Relaxed structures from a DFT study of the coincidence interface of RuAl(110) with O-terminated α-quartz SiO2(0001)

They can include metastable forms and reference structures, such as a clean host or a free molecule. Learned potentials proposed many of the starting structures, and made any amorphous part.

A periodic cell (Al66O72Ru66Si30), relaxed in r2SCAN with the first 38 atoms held:
234
Lattice="0 8.4365 0 -14.9137 0 0 -0.4791 -0.4591 24.5251" pbc="T T T"
Al -4.691 1.638 0.5
Al -13.915 1.72 0.519
Al -1.875 5.884 0.461
Ru -9.563 3.85 0.62
Ru -6.069 3.829 0.635
Al -10.771 6.128 0.749
Ru -9.004 8.009 0.678
Ru -3.212 8.039 0.73
Ru -12.376 8.077 0.704
Al -10.612 1.455 0.765
Al -7.824 2.021 0.837
Ru -0.321 3.855 0.832
Al -7.754 5.693 0.761
Al -13.648 5.822 0.803
Ru -6.357 8.149 0.794
Al -1.755 1.693 0.931
Ru -3.263 3.815 0.918
Al -4.857 6.112 0.882
Ru -0.342 7.952 0.923
Ru -12.242 3.704 1.006
Si -7.203 1.393 22.693
Si -12.243 1.455 22.73
Si -4.683 5.61 22.703
Si -9.735 5.691 22.707
Si -14.624 5.873 22.794
Si -2.286 1.57 22.854
O -5.938 1.941 23.543
O -10.942 1.74 23.649
O -3.351 5.967 23.558
O -13.341 0.721 23.683
O -10.785 4.912 23.686
O -13.319 6.014 23.727
O -8.532 6.117 23.719
O -8.106 0.617 23.833
O -5.748 5.016 23.777
O -1.004 1.633 23.861
O -3.443 1.175 23.965
O -0.765 5.394 23.987
Ru -6.245 1.719 2.724
Ru -12.246 1.81 2.678
Ru -3.244 5.916 2.731
Ru -9.261 1.729 2.803
Ru -0.247 1.708 2.819
Ru -3.333 1.759 2.808
Al -7.765 3.844 2.784
Ru -12.217 5.933 2.797
Ru -9.246 5.96 2.758
Ru -6.303 5.969 2.799
Ru -0.341 6.008 2.766
Al -10.74 8.054 2.78
Al -4.759 8.059 2.822
Al -1.746 3.825 2.912
Al -13.814 3.894 2.94
Al -10.64 3.875 2.93
Al -4.843 3.868 2.871
Al -13.652 8.067 2.886
Al -7.783 8.07 2.881
Al -1.855 8.106 2.899
Al -13.688 1.729 4.941
Al -10.764 1.743 4.925
Al -7.736 1.72 4.912
Al -4.816 1.742 4.923
Al -1.785 1.729 4.92
Ru -3.287 3.834 4.943
Ru -6.292 3.856 4.922
Al -10.721 5.944 4.921
Al -4.747 5.95 4.882
Al -13.735 5.958 4.919
Al -7.793 5.97 4.92
Al -1.801 5.958 4.924
Ru -12.203 8.055 4.943
Ru -9.274 8.075 4.94
Ru -6.263 8.054 4.936
Ru -3.299 8.071 4.932
Ru -0.288 8.064 4.941
Ru -12.234 3.846 4.952
Ru -9.221 3.826 4.961
Ru -0.305 3.839 4.992
Ru -3.292 1.742 7.017
Al -10.781 3.835 7.044
Al -7.725 3.844 7.049
Al -4.785 3.85 7.021
Ru -12.236 5.948 7.035
Ru -0.312 5.948 7.04
Ru -6.254 5.966 7.001
Ru -3.276 5.959 7.024
Al -7.794 8.067 7.044
Al -4.762 8.069 7.032
Al -1.781 8.071 7.018
Ru -12.235 1.723 7.08
Ru -6.266 1.731 7.057
Ru -0.283 1.737 7.051
Ru -9.254 1.753 7.077
Al -13.694 3.84 7.079
Al -1.808 3.843 7.072
Ru -9.262 5.932 7.059
Al -13.72 8.054 7.056
Al -10.716 8.063 7.091
Al -7.723 5.961 9.039
Al -1.809 1.759 9.092
Ru -0.278 3.837 9.147
Ru -3.33 3.866 9.146
Al -13.754 5.949 9.114
Al -10.782 5.971 9.117
Al -4.754 5.979 9.082
Ru -6.269 8.097 9.124
Ru -3.244 8.074 9.11
Al -13.706 1.73 9.234
Al -10.793 1.706 9.187
Al -7.749 1.74 9.16
Al -4.744 1.76 9.167
Ru -9.269 3.842 9.184
Ru -6.275 3.847 9.207
Al -1.792 5.956 9.199
Ru -12.238 8.042 9.178
Ru -0.326 8.061 9.153
Ru -12.177 3.846 9.281
Ru -9.191 8.054 9.339
Al -1.819 3.973 11.092
Al -4.697 8.206 11.056
Ru -7.877 3.962 11.238
Ru -9.265 6.026 11.163
Ru -6.272 6.012 11.179
Al -13.767 8.055 11.162
Ru -9.296 1.675 11.27
Ru -0.444 1.719 11.349
Al -13.836 3.768 11.263
Al -4.747 3.854 11.311
Ru -12.32 5.865 11.32
Al -1.8 7.979 11.271
Al -10.946 8.05 11.305
Ru -6.255 1.793 11.36
Ru -3.159 1.786 11.399
Ru -0.24 5.935 11.444
Ru -3.419 6.017 11.396
Ru -12.28 1.711 11.534
Ru -10.517 3.843 11.454
Ru -7.493 8.112 11.553
Ru -9.242 7.832 13.085
Al -7.78 2.47 13.186
Ru -12.223 3.623 13.242
Ru -10.719 5.72 13.157
Al -4.946 6.683 13.221
Al -14.055 1.196 13.436
Al -4.694 1.555 13.351
Al -1.477 2.601 13.398
Al -1.993 5.675 13.357
Al -7.655 5.794 13.376
Al -10.529 1.767 13.552
Al -13.561 6.275 13.651
O -4.8 -0.082 14.248
O -2.285 3.986 14.303
O -7.536 4.215 14.308
O -14.481 8.07 14.39
O -6.34 6.539 14.549
O -10.453 0.307 14.631
O -9.037 2.356 14.571
O -13.552 4.652 14.558
O -12.072 6.683 14.631
O -14.923 2.405 14.653
O -4.533 2.611 14.734
O -1.79 6.653 14.77
Si -3.481 3.594 15.404
Si -0.812 7.706 15.438
Si -5.814 7.821 15.433
Si -8.446 3.569 15.491
Si -14.09 3.511 15.573
Si -11.281 7.726 15.567
O -6.886 0.471 15.956
O -1.692 0.543 15.954
O -4.205 4.923 15.968
O -9.568 4.528 16.122
O -12.348 0.165 16.41
O -12.931 2.731 16.421
O -2.721 2.877 16.636
O -7.506 2.955 16.649
O -15.016 4.342 16.6
O -10.26 6.999 16.608
O -15.015 7.041 16.736
O -5.01 7.28 16.723
Si -7.103 1.497 17.221
Si -2.106 1.504 17.196
Si -12.335 1.5 17.308
Si -9.671 5.664 17.287
Si -4.501 5.841 17.269
Si -14.67 5.662 17.478
O -10.817 1.783 17.808
O -13.103 5.703 17.858
O -8.183 5.882 17.882
O -5.724 1.644 18.032
O -0.774 1.859 18.025
O -3.127 6.047 18.082
O -3.191 0.849 18.202
O -8.307 0.983 18.164
O -5.648 5.21 18.227
O -10.637 5.152 18.478
O -13.24 1.208 18.612
O -0.62 5.523 18.823
Si -9.713 1.307 18.909
Si -4.553 1.137 19.026
Si -7.073 5.422 18.979
Si -12.108 5.417 19.096
Si -14.721 1.383 19.215
Si -2.158 5.575 19.278
O -4.985 -0.242 19.728
O -10.146 -0.058 19.664
O -7.491 4.047 19.723
O -15.278 0 19.828
O -2.585 4.107 19.77
O -12.616 4.108 19.893
O -9.566 2.5 19.986
O -6.982 6.58 20.1
O -12.091 6.677 20.106
O -4.339 2.244 20.19
O -14.679 2.505 20.374
O -2.221 6.635 20.495
Si -8.574 3.483 20.801
Si -6.019 7.64 20.838
Si -11.11 7.756 20.811
Si -3.538 3.451 20.885
Si -13.642 3.563 21.017
Si -1.233 7.793 21.024
O -11.975 0.521 21.441
O -6.889 0.407 21.454
O -4.531 4.566 21.474
O -9.354 4.725 21.463
O -14.512 4.768 21.639
O -2.174 0.462 21.711
O -7.907 2.672 22.014
O -10.295 7.042 22.004
O -2.624 2.96 22.133
O -5.21 6.984 22.052
O -15.129 7.246 22.145
O -12.82 2.869 22.206

A periodic cell (Al66O72Ru66Si30), relaxed in r2SCAN with the first 38 atoms held:
234
Lattice="0 8.4365 0 -14.9137 0 0 -0.4791 -0.4591 24.5251" pbc="T T T"
Al -4.691 1.638 0.5
Al -13.915 1.72 0.519
Al -1.875 5.884 0.461
Ru -9.563 3.85 0.62
Ru -6.069 3.829 0.635
Al -10.771 6.128 0.749
Ru -9.004 8.009 0.678
Ru -3.212 8.039 0.73
Ru -12.376 8.077 0.704
Al -10.612 1.455 0.765
Al -7.824 2.021 0.837
Ru -0.321 3.855 0.832
Al -7.754 5.693 0.761
Al -13.648 5.822 0.803
Ru -6.357 8.149 0.794
Al -1.755 1.693 0.931
Ru -3.263 3.815 0.918
Al -4.857 6.112 0.882
Ru -0.342 7.952 0.923
Ru -12.242 3.704 1.006
Si -7.203 1.393 22.693
Si -12.243 1.455 22.73
Si -4.683 5.61 22.703
Si -9.735 5.691 22.707
Si -14.624 5.873 22.794
Si -2.286 1.57 22.854
O -5.938 1.941 23.543
O -10.942 1.74 23.649
O -3.351 5.967 23.558
O -13.341 0.721 23.683
O -10.785 4.912 23.686
O -13.319 6.014 23.727
O -8.532 6.117 23.719
O -8.106 0.617 23.833
O -5.748 5.016 23.777
O -1.004 1.633 23.861
O -3.443 1.175 23.965
O -0.765 5.394 23.987
Ru -6.244 1.718 2.725
Ru -12.242 1.81 2.677
Ru -3.243 5.914 2.733
Ru -9.257 1.728 2.803
Ru -0.243 1.707 2.815
Ru -3.332 1.759 2.806
Al -7.761 3.843 2.788
Ru -12.213 5.93 2.8
Ru -9.243 5.957 2.763
Ru -6.301 5.967 2.803
Ru -0.338 6.006 2.77
Al -10.733 8.052 2.781
Al -4.759 8.057 2.823
Al -1.744 3.825 2.915
Al -13.809 3.894 2.941
Al -10.633 3.873 2.934
Al -4.845 3.867 2.876
Al -13.649 8.064 2.884
Al -7.781 8.066 2.884
Al -1.853 8.103 2.896
Al -13.685 1.726 4.931
Al -10.755 1.74 4.916
Al -7.733 1.715 4.911
Al -4.814 1.74 4.918
Al -1.775 1.727 4.908
Ru -3.288 3.833 4.945
Ru -6.293 3.853 4.935
Al -10.711 5.94 4.936
Al -4.755 5.946 4.896
Al -13.723 5.955 4.928
Al -7.786 5.967 4.935
Al -1.795 5.954 4.929
Ru -6.261 8.049 4.942
Ru -12.196 8.05 4.94
Ru -9.268 8.067 4.948
Ru -3.297 8.066 4.929
Ru -0.282 8.059 4.936
Ru -12.222 3.844 4.956
Ru -9.211 3.826 4.972
Ru -0.296 3.839 4.99
Ru -6.262 1.724 7.049
Ru -3.273 1.739 6.997
Ru -0.275 1.735 7.04
Al -4.795 3.847 7.039
Ru -0.296 5.946 7.047
Ru -6.262 5.96 7.039
Ru -3.275 5.953 7.026
Al -13.712 8.048 7.043
Al -4.757 8.061 7.028
Al -1.774 8.064 7.008
Ru -12.227 1.723 7.056
Ru -9.254 1.747 7.067
Al -13.674 3.839 7.08
Al -10.75 3.834 7.067
Al -7.725 3.838 7.086
Al -1.802 3.844 7.059
Ru -12.22 5.937 7.055
Ru -9.248 5.921 7.094
Al -10.707 8.048 7.088
Al -7.789 8.059 7.054
Al -7.755 1.726 9.108
Al -4.704 1.755 9.091
Al -1.794 1.752 9.096
Ru -0.272 3.839 9.12
Ru -3.316 3.866 9.135
Al -7.75 5.951 9.119
Al -4.756 5.961 9.1
Ru -3.234 8.069 9.097
Ru -0.32 8.056 9.137
Al -13.696 1.729 9.207
Al -10.789 1.69 9.157
Al -13.728 5.937 9.157
Al -10.754 5.958 9.173
Al -1.787 5.956 9.193
Ru -12.243 8.043 9.151
Ru -6.27 8.09 9.152
Ru -12.132 3.817 9.267
Ru -9.214 3.807 9.283
Ru -6.298 3.833 9.275
Ru -9.195 8.072 9.326
Al -4.671 8.192 11.047
Al -1.809 3.952 11.077
Ru -6.217 1.795 11.221
Al -13.82 3.82 11.195
Ru -6.26 5.961 11.215
Al -13.768 8.037 11.153
Al -10.944 8.042 11.248
Ru -9.235 1.629 11.296
Ru -0.389 1.729 11.329
Al -4.704 3.869 11.323
Ru -12.301 5.909 11.304
Ru -9.241 6.019 11.264
Al -1.787 8.016 11.264
Ru -3.188 1.794 11.377
Ru -0.293 5.936 11.442
Ru -3.395 6.028 11.387
Ru -12.286 1.71 11.487
Ru -10.448 3.84 11.514
Ru -7.847 3.849 11.453
Ru -7.402 8.069 11.55
Ru -12.244 3.595 13.128
Ru -9.312 7.921 13.09
Ru -7.735 1.596 13.214
Al -4.875 6.707 13.23
Al -4.698 1.579 13.328
Al -10.862 5.887 13.281
Al -14.089 1.181 13.445
Al -1.522 2.573 13.361
Al -1.964 5.667 13.36
Al -7.638 5.963 13.423
Al -13.605 6.153 13.546
Al -10.562 1.842 13.648
O -4.705 -0.031 14.252
O -2.296 3.984 14.277
O -7.76 4.553 14.424
O -14.475 8.073 14.396
O -13.553 4.581 14.522
O -6.253 6.614 14.529
O -10.561 0.318 14.637
O -14.977 2.382 14.638
O -9.147 2.382 14.643
O -12.007 6.583 14.612
O -4.586 2.677 14.681
O -1.792 6.652 14.774
Si -3.504 3.613 15.374
Si -0.8 7.695 15.442
Si -5.741 7.883 15.425
Si -8.507 3.624 15.457
Si -14.112 3.464 15.551
Si -11.303 7.689 15.591
O -6.839 0.535 15.897
O -1.685 0.522 15.975
O -4.192 4.953 15.959
O -9.685 4.428 16.239
O -12.968 2.65 16.383
O -12.39 0.073 16.453
O -2.754 2.857 16.59
O -7.475 3.006 16.561
O -15.004 4.324 16.585
O -10.247 6.971 16.594
O -15.004 7.017 16.732
O -4.982 7.32 16.73
Si -2.127 1.505 17.188
Si -7.108 1.563 17.166
Si -12.371 1.446 17.304
Si -9.689 5.634 17.316
Si -4.493 5.865 17.263
Si -14.663 5.638 17.473
O -10.86 1.748 17.802
O -13.097 5.679 17.863
O -8.185 5.868 17.869
O -5.747 1.672 18.021
O -0.813 1.885 18.036
O -8.327 1.024 18.086
O -3.118 6.056 18.08
O -3.219 0.862 18.193
O -5.642 5.235 18.218
O -13.28 1.195 18.61
O -10.63 5.21 18.559
O -0.618 5.498 18.816
Si -9.718 1.31 18.877
Si -4.582 1.151 19.013
Si -7.073 5.424 18.967
Si -12.121 5.436 19.127
Si -14.755 1.39 19.215
Si -2.156 5.565 19.274
O -5.007 -0.232 19.713
O -10.128 -0.056 19.656
O -7.481 4.049 19.719
O -0.4 0.005 19.823
O -2.598 4.099 19.758
O -12.621 4.122 19.921
O -9.559 2.506 19.953
O -6.991 6.58 20.094
O -12.128 6.713 20.118
O -4.36 2.245 20.189
O -14.688 2.505 20.38
O -2.216 6.615 20.501
Si -8.572 3.481 20.788
Si -6.026 7.637 20.831
Si -11.103 7.767 20.802
Si -3.546 3.446 20.88
Si -13.652 3.561 21.028
Si -1.243 7.785 21.028
O -11.956 0.54 21.436
O -6.891 0.398 21.461
O -4.53 4.561 21.48
O -9.35 4.716 21.469
O -14.529 4.762 21.647
O -2.186 0.446 21.725
O -7.912 2.663 22.002
O -10.296 7.036 21.993
O -5.206 6.979 22.04
O -2.622 2.953 22.122
O -15.124 7.246 22.141
O -12.835 2.868 22.22

A periodic cell (Al66O72Ru66Si30), relaxed in r2SCAN with the first 38 atoms held:
234
Lattice="0 8.4365 0 -14.9137 0 0 -0.4791 -0.4591 24.5251" pbc="T T T"
Al -4.691 1.638 0.5
Al -13.915 1.72 0.519
Al -1.875 5.884 0.461
Ru -9.563 3.85 0.62
Ru -6.069 3.829 0.635
Al -10.771 6.128 0.749
Ru -9.004 8.009 0.678
Ru -3.212 8.039 0.73
Ru -12.376 8.077 0.704
Al -10.612 1.455 0.765
Al -7.824 2.021 0.837
Ru -0.321 3.855 0.832
Al -7.754 5.693 0.761
Al -13.648 5.822 0.803
Ru -6.357 8.149 0.794
Al -1.755 1.693 0.931
Ru -3.263 3.815 0.918
Al -4.857 6.112 0.882
Ru -0.342 7.952 0.923
Ru -12.242 3.704 1.006
Si -7.203 1.393 22.693
Si -12.243 1.455 22.73
Si -4.683 5.61 22.703
Si -9.735 5.691 22.707
Si -14.624 5.873 22.794
Si -2.286 1.57 22.854
O -5.938 1.941 23.543
O -10.942 1.74 23.649
O -3.351 5.967 23.558
O -13.341 0.721 23.683
O -10.785 4.912 23.686
O -13.319 6.014 23.727
O -8.532 6.117 23.719
O -8.106 0.617 23.833
O -5.748 5.016 23.777
O -1.004 1.633 23.861
O -3.443 1.175 23.965
O -0.765 5.394 23.987
Ru -6.244 1.72 2.727
Ru -12.247 1.813 2.677
Ru -3.247 5.917 2.734
Ru -9.261 1.73 2.802
Ru -0.25 1.71 2.818
Ru -3.337 1.76 2.808
Al -7.765 3.844 2.787
Ru -12.219 5.934 2.797
Ru -9.246 5.961 2.76
Ru -6.303 5.968 2.801
Ru -0.343 6.01 2.767
Al -10.743 8.055 2.774
Al -4.761 8.058 2.822
Al -1.75 3.827 2.914
Al -13.819 3.896 2.936
Al -10.638 3.877 2.928
Al -4.844 3.869 2.873
Al -13.656 8.069 2.882
Al -7.782 8.07 2.88
Al -1.856 8.106 2.897
Al -13.697 1.735 4.938
Al -10.763 1.747 4.923
Al -7.74 1.72 4.919
Al -4.819 1.744 4.934
Al -1.789 1.734 4.923
Ru -3.293 3.836 4.946
Ru -12.238 3.85 4.942
Ru -6.293 3.852 4.928
Al -10.727 5.947 4.924
Al -4.757 5.948 4.896
Al -13.737 5.964 4.922
Al -7.791 5.969 4.929
Al -1.803 5.961 4.929
Ru -12.21 8.062 4.937
Ru -9.282 8.074 4.927
Ru -6.264 8.054 4.935
Ru -3.301 8.072 4.926
Ru -0.291 8.069 4.939
Ru -9.223 3.83 4.961
Ru -0.307 3.847 4.989
Ru -3.293 1.739 7.035
Ru -0.29 1.751 7.048
Al -10.792 3.847 7.025
Al -7.718 3.844 7.046
Al -4.792 3.851 7.026
Ru -12.244 5.961 7.044
Ru -6.267 5.974 7.033
Ru -3.278 5.968 7.033
Ru -0.307 5.958 7.046
Al -7.817 8.066 7.009
Al -4.749 8.064 7.019
Al -1.786 8.076 7.01
Ru -12.239 1.735 7.067
Ru -6.272 1.707 7.086
Ru -9.263 1.76 7.082
Al -13.69 3.853 7.068
Al -1.814 3.852 7.064
Ru -9.272 5.935 7.068
Al -13.732 8.068 7.054
Al -10.729 8.071 7.07
Al -1.807 1.768 9.104
Ru -9.277 3.832 9.148
Ru -0.273 3.857 9.125
Al -7.766 5.949 9.077
Al -4.743 5.948 9.093
Al -10.797 5.987 9.143
Ru -6.264 8.051 9.141
Ru -0.359 8.08 9.149
Al -13.714 1.748 9.216
Al -10.794 1.707 9.201
Al -7.754 1.738 9.166
Al -4.746 1.784 9.167
Ru -6.278 3.842 9.228
Ru -3.312 3.87 9.155
Al -13.748 5.97 9.153
Al -1.793 5.974 9.186
Ru -12.252 8.075 9.159
Ru -3.294 8.078 9.16
Ru -12.166 3.844 9.258
Ru -9.201 8.067 9.277
Al -1.784 3.983 11.086
Ru -4.87 -0.154 11.181
Al -13.83 3.851 11.232
Ru -7.927 4.039 11.212
Ru -6.246 5.973 11.168
Ru -9.286 6.104 11.227
Al -13.772 8.068 11.152
Ru -9.263 1.717 11.277
Ru -0.41 1.743 11.338
Al -4.681 3.917 11.341
Ru -12.312 5.956 11.299
Al -1.831 8.039 11.294
Al -10.931 8.118 11.27
Ru -3.193 1.812 11.372
Ru -6.265 1.945 11.419
Ru -10.485 3.896 11.42
Ru -3.374 6.045 11.35
Ru -0.294 5.976 11.44
Ru -7.454 8.191 11.407
Ru -12.315 1.743 11.52
Ru -12.186 3.64 13.15
Ru -9.159 7.829 13.054
Al -7.792 2.601 13.2
Al -4.881 6.823 13.177
Al -1.977 5.679 13.35
Al -10.836 5.905 13.259
Al -14.069 1.195 13.436
Al -4.68 1.558 13.365
Al -1.488 2.605 13.37
Al -7.568 5.845 13.376
Al -10.504 1.772 13.536
Al -13.579 6.209 13.544
O -4.707 -0.031 14.343
O -2.279 3.998 14.29
O -7.547 4.267 14.332
O -14.454 8.068 14.384
O -13.517 4.634 14.527
O -6.278 6.6 14.511
O -10.416 0.306 14.604
O -14.929 2.409 14.64
O -9.038 2.399 14.579
O -11.945 6.632 14.593
O -4.54 2.653 14.72
O -1.784 6.665 14.764
Si -3.473 3.613 15.395
Si -0.788 7.705 15.428
Si -14.077 3.507 15.545
Si -8.449 3.599 15.515
Si -5.773 7.844 15.458
Si -11.232 7.737 15.56
O -6.869 0.487 15.956
O -1.664 0.543 15.953
O -4.188 4.938 15.979
O -9.579 4.55 16.142
O -12.335 0.153 16.371
O -12.925 2.716 16.395
O -2.71 2.878 16.615
O -14.992 4.348 16.574
O -10.222 7.03 16.623
O -7.505 2.972 16.66
O -14.993 7.04 16.727
O -5.036 7.27 16.769
Si -7.1 1.508 17.221
Si -2.1 1.507 17.184
Si -12.335 1.485 17.282
Si -9.652 5.688 17.309
Si -4.492 5.835 17.289
Si -14.653 5.659 17.466
O -10.822 1.769 17.796
O -13.086 5.696 17.852
O -8.155 5.881 17.885
O -5.729 1.653 18.045
O -0.783 1.872 18.032
O -3.116 6.054 18.093
O -3.197 0.853 18.181
O -8.311 0.987 18.152
O -5.627 5.184 18.249
O -10.62 5.186 18.499
O -13.248 1.185 18.577
O -0.606 5.514 18.809
Si -9.715 1.307 18.902
Si -4.547 1.141 19.022
Si -7.053 5.414 18.991
Si -12.101 5.428 19.103
Si -14.717 1.383 19.204
Si -2.14 5.573 19.278
O -4.973 -0.237 19.732
O -10.141 -0.057 19.664
O -7.487 4.044 19.732
O -15.274 0.003 19.826
O -2.57 4.107 19.773
O -12.599 4.116 19.901
O -9.57 2.507 19.971
O -6.967 6.58 20.104
O -12.102 6.693 20.106
O -4.326 2.247 20.186
O -14.654 2.504 20.362
O -2.199 6.629 20.498
Si -8.578 3.481 20.8
Si -6.009 7.645 20.84
Si -11.109 7.761 20.811
Si -3.53 3.455 20.885
Si -13.631 3.567 21.018
Si -1.224 7.796 21.026
O -11.972 0.53 21.436
O -6.883 0.409 21.453
O -4.526 4.568 21.471
O -9.356 4.724 21.463
O -14.51 4.769 21.636
O -2.17 0.462 21.71
O -7.919 2.665 22.013
O -10.298 7.04 22.001
O -2.62 2.961 22.135
O -5.204 6.987 22.056
O -15.119 7.251 22.147
O -12.819 2.872 22.212

A periodic cell (Al66O72Ru66Si30), relaxed in r2SCAN with the first 38 atoms held:
234
Lattice="0 8.4365 0 -14.9137 0 0 -0.4791 -0.4591 24.5251" pbc="T T T"
Al -4.691 1.638 0.5
Al -13.915 1.72 0.519
Al -1.875 5.884 0.461
Ru -9.563 3.85 0.62
Ru -6.069 3.829 0.635
Al -10.771 6.128 0.749
Ru -9.004 8.009 0.678
Ru -3.212 8.039 0.73
Ru -12.376 8.077 0.704
Al -10.612 1.455 0.765
Al -7.824 2.021 0.837
Ru -0.321 3.855 0.832
Al -7.754 5.693 0.761
Al -13.648 5.822 0.803
Ru -6.357 8.149 0.794
Al -1.755 1.693 0.931
Ru -3.263 3.815 0.918
Al -4.857 6.112 0.882
Ru -0.342 7.952 0.923
Ru -12.242 3.704 1.006
Si -7.203 1.393 22.693
Si -12.243 1.455 22.73
Si -4.683 5.61 22.703
Si -9.735 5.691 22.707
Si -14.624 5.873 22.794
Si -2.286 1.57 22.854
O -5.938 1.941 23.543
O -10.942 1.74 23.649
O -3.351 5.967 23.558
O -13.341 0.721 23.683
O -10.785 4.912 23.686
O -13.319 6.014 23.727
O -8.532 6.117 23.719
O -8.106 0.617 23.833
O -5.748 5.016 23.777
O -1.004 1.633 23.861
O -3.443 1.175 23.965
O -0.765 5.394 23.987
Ru -6.244 1.719 2.725
Ru -12.242 1.81 2.676
Ru -3.243 5.916 2.732
Ru -9.258 1.73 2.803
Ru -0.245 1.709 2.814
Ru -3.334 1.762 2.806
Al -7.762 3.844 2.789
Ru -12.213 5.931 2.797
Ru -9.243 5.959 2.761
Ru -6.301 5.969 2.8
Ru -0.339 6.008 2.765
Al -10.734 8.053 2.78
Al -4.76 8.059 2.823
Al -1.745 3.826 2.914
Al -13.811 3.894 2.941
Al -10.634 3.874 2.936
Al -4.844 3.869 2.873
Al -13.648 8.066 2.883
Al -7.781 8.069 2.884
Al -1.857 8.106 2.895
Al -13.685 1.728 4.927
Al -10.754 1.746 4.922
Al -7.731 1.721 4.91
Al -4.812 1.744 4.921
Al -1.786 1.732 4.91
Ru -3.289 3.838 4.944
Ru -6.289 3.858 4.93
Al -10.716 5.941 4.929
Al -13.726 5.962 4.922
Al -7.782 5.97 4.924
Al -4.753 5.952 4.889
Al -1.796 5.958 4.923
Ru -12.193 8.055 4.933
Ru -9.266 8.071 4.949
Ru -6.261 8.055 4.941
Ru -3.298 8.07 4.93
Ru -0.29 8.065 4.929
Ru -12.227 3.847 4.958
Ru -9.213 3.829 4.977
Ru -0.298 3.842 4.992
Ru -3.284 1.744 7.011
Ru -0.281 1.747 7.031
Al -4.789 3.854 7.036
Ru -0.302 5.945 7.037
Ru -12.224 5.952 7.049
Ru -6.256 5.966 7.023
Ru -3.274 5.962 7.021
Al -13.729 8.053 7.021
Al -4.762 8.071 7.033
Al -1.773 8.072 7.006
Ru -12.233 1.718 7.057
Ru -9.242 1.746 7.074
Ru -6.258 1.737 7.052
Al -13.671 3.845 7.083
Al -10.754 3.837 7.059
Al -7.717 3.845 7.077
Al -1.81 3.848 7.063
Ru -9.242 5.94 7.073
Al -10.706 8.061 7.088
Al -7.782 8.07 7.063
Al -10.78 1.714 9.136
Al -7.724 1.728 9.138
Al -4.731 1.766 9.149
Al -1.791 1.761 9.089
Ru -0.275 3.848 9.126
Ru -3.321 3.871 9.141
Al -13.747 5.94 9.137
Al -10.744 5.956 9.121
Al -7.727 5.978 9.091
Al -4.744 5.975 9.088
Ru -12.25 8.048 9.136
Ru -6.254 8.089 9.131
Ru -3.229 8.081 9.096
Ru -0.312 8.061 9.131
Al -13.713 1.741 9.185
Ru -9.205 3.842 9.248
Al -1.789 5.964 9.189
Ru -12.141 3.829 9.295
Ru -6.28 3.852 9.26
Ru -9.244 8.072 9.42
Al -4.66 8.209 11.047
Al -1.81 3.976 11.08
Ru -9.273 1.694 11.196
Al -13.851 3.821 11.222
Ru -12.266 5.927 11.248
Ru -9.217 5.984 11.177
Ru -6.238 5.992 11.199
Al -13.801 8.033 11.161
Ru -0.386 1.731 11.335
Ru -6.211 1.779 11.33
Al -4.714 3.856 11.331
Al -1.792 8.008 11.259
Ru -3.128 1.805 11.394
Ru -7.838 3.894 11.384
Ru -3.391 6.028 11.394
Ru -11.01 8.054 11.42
Ru -12.26 1.661 11.457
Ru -10.435 3.836 11.489
Ru -0.274 5.942 11.462
Ru -7.444 8.068 11.558
Ru -9.308 7.967 13.035
Ru -12.185 3.547 13.098
Al -7.813 1.883 13.152
Al -10.796 5.915 13.226
Al -4.851 6.745 13.236
Al -4.625 1.595 13.35
Al -1.514 2.627 13.377
Al -1.938 5.709 13.379
Al -7.625 5.955 13.387
Al -14.097 1.235 13.459
Al -13.548 6.003 13.48
Al -10.507 1.802 13.644
O -4.667 -0.011 14.278
O -2.285 4.033 14.298
O -14.504 -0.21 14.447
O -8.915 2.38 14.54
O -7.74 4.643 14.513
O -11.978 6.63 14.52
O -6.25 6.666 14.496
O -14.981 2.457 14.628
O -13.411 4.542 14.569
O -10.423 0.334 14.726
O -4.536 2.681 14.714
O -1.79 6.722 14.77
Si -3.481 3.649 15.401
Si -0.806 7.772 15.447
Si -5.726 7.902 15.431
Si -8.442 3.634 15.49
Si -14.089 3.477 15.575
Si -11.268 7.674 15.566
O -6.829 0.538 15.917
O -1.722 0.578 15.989
O -4.2 4.983 15.957
O -9.696 4.316 16.262
O -12.353 0.052 16.437
O -13 2.618 16.426
O -2.736 2.926 16.641
O -7.428 3.011 16.594
O -14.99 4.383 16.555
O -10.257 6.878 16.555
O -15.022 7.073 16.742
O -4.992 7.329 16.744
Si -7.093 1.553 17.189
Si -2.126 1.553 17.213
Si -12.374 1.407 17.314
Si -9.707 5.561 17.309
Si -4.501 5.876 17.273
Si -14.671 5.689 17.464
O -10.87 1.735 17.817
O -13.107 5.719 17.867
O -8.206 5.815 17.861
O -0.794 1.907 18.048
O -8.332 1.026 18.086
O -5.746 1.663 18.058
O -3.132 6.062 18.097
O -3.209 0.898 18.22
O -5.651 5.233 18.217
O -13.281 1.129 18.616
O -10.653 5.173 18.556
O -0.628 5.509 18.804
Si -9.72 1.306 18.886
Si -4.573 1.151 19.042
Si -7.082 5.415 18.966
Si -12.137 5.435 19.126
Si -14.751 1.37 19.221
Si -2.16 5.561 19.277
O -4.99 -0.242 19.729
O -10.123 -0.062 19.663
O -7.473 4.046 19.736
O -0.425 -0.008 19.815
O -2.595 4.089 19.755
O -12.651 4.119 19.905
O -9.557 2.504 19.958
O -7.002 6.592 20.074
O -12.12 6.701 20.129
O -4.365 2.241 20.223
O -14.675 2.473 20.398
O -2.221 6.597 20.518
Si -8.573 3.48 20.795
Si -6.033 7.635 20.829
Si -11.101 7.764 20.808
Si -3.54 3.447 20.887
Si -13.658 3.553 21.032
Si -1.254 7.777 21.032
O -11.956 0.538 21.436
O -6.894 0.403 21.455
O -4.523 4.566 21.479
O -9.354 4.718 21.467
O -2.192 0.441 21.729
O -14.536 4.754 21.651
O -7.918 2.664 22.012
O -10.294 7.041 22.001
O -5.226 6.972 22.044
O -2.612 2.958 22.127
O -15.123 7.246 22.14
O -12.824 2.873 22.221
